Relaxed point defects in LaSb3Te6 (P21/m)

Each is one defect in a periodic cell, named by the atoms that it adds and removes. Nearby atoms may have rearranged, and its site needn't be the most stable one. Unless it was free, the lattice is the bulk crystal's, which may come from another functional.

One Sb vacancy (La6Sb17Te36), relaxed in r2SCAN+rVV10:
59
Lattice="0 -12.8957 0 -13.0406 0 0.0394 17.4308 -12.8957 -12.3206" pbc="T T T"
La 6.764 -20.405 -11.76
La 6.816 -24.731 -11.717
La 6.875 -16.098 -11.738
Te 9.206 -22.531 -11.268
Te 9.305 -18.286 -11.292
Te 9.303 -13.953 -11.199
Te 3.577 -20.434 -10.908
Te 3.685 -16.137 -10.922
Te 3.631 -11.825 -10.883
Sb 11.693 -20.541 -10.626
Sb 11.899 -16.141 -10.375
Te 13.195 -23.061 -10.193
Te 13.588 -18.431 -9.821
Te 13.594 -14.029 -9.674
Te 6.512 -18.286 -9.16
Te 6.481 -13.998 -9.155
Te 6.385 -9.67 -9.154
Sb 3.574 -14.079 -8.635
Sb 3.709 -18.323 -8.541
Sb 3.611 -9.752 -8.469
Te 10.014 -11.826 -7.572
Te 10.006 -20.418 -7.531
Te 10 -16.119 -7.525
Sb 6.852 -16.109 -6.755
Sb 6.89 -11.849 -6.779
Sb 6.894 -7.538 -6.717
Te 3.884 -16.157 -6.482
Te 3.901 -11.877 -6.478
Te 3.92 -7.544 -6.455
Te 0.309 -9.692 -5.88
Te 0.337 -18.24 -5.846
Te 0.307 -13.952 -5.834
Sb -2.671 -13.944 -5.551
Sb -2.653 -9.709 -5.565
Sb -2.621 -18.255 -5.516
Te -5.764 -13.975 -4.749
Te -5.756 -9.693 -4.733
Te -5.743 -5.374 -4.731
Sb 0.686 -7.518 -3.853
Sb 0.664 -16.089 -3.793
Sb 0.57 -11.867 -3.762
Te -2.081 -16.096 -3.053
Te -2.213 -11.837 -3.052
Te -2.05 -7.515 -3.103
Te -9.106 -11.816 -2.401
Te -9.053 -7.491 -2.44
Te -8.974 -3.102 -2.415
Sb -7.233 -5.338 -1.683
Sb -7.255 -13.873 -1.552
Sb -7.311 -9.654 -1.649
Te 0.845 -13.958 -1.375
Te 0.923 -9.687 -1.399
Te 0.927 -5.338 -1.419
Te -4.832 -7.507 -0.996
Te -4.813 -3.212 -0.837
La -2.257 -9.651 -0.554
La -2.298 -5.377 -0.522
La -2.368 -1.064 -0.39
Te -4.821 -11.571 -0.215
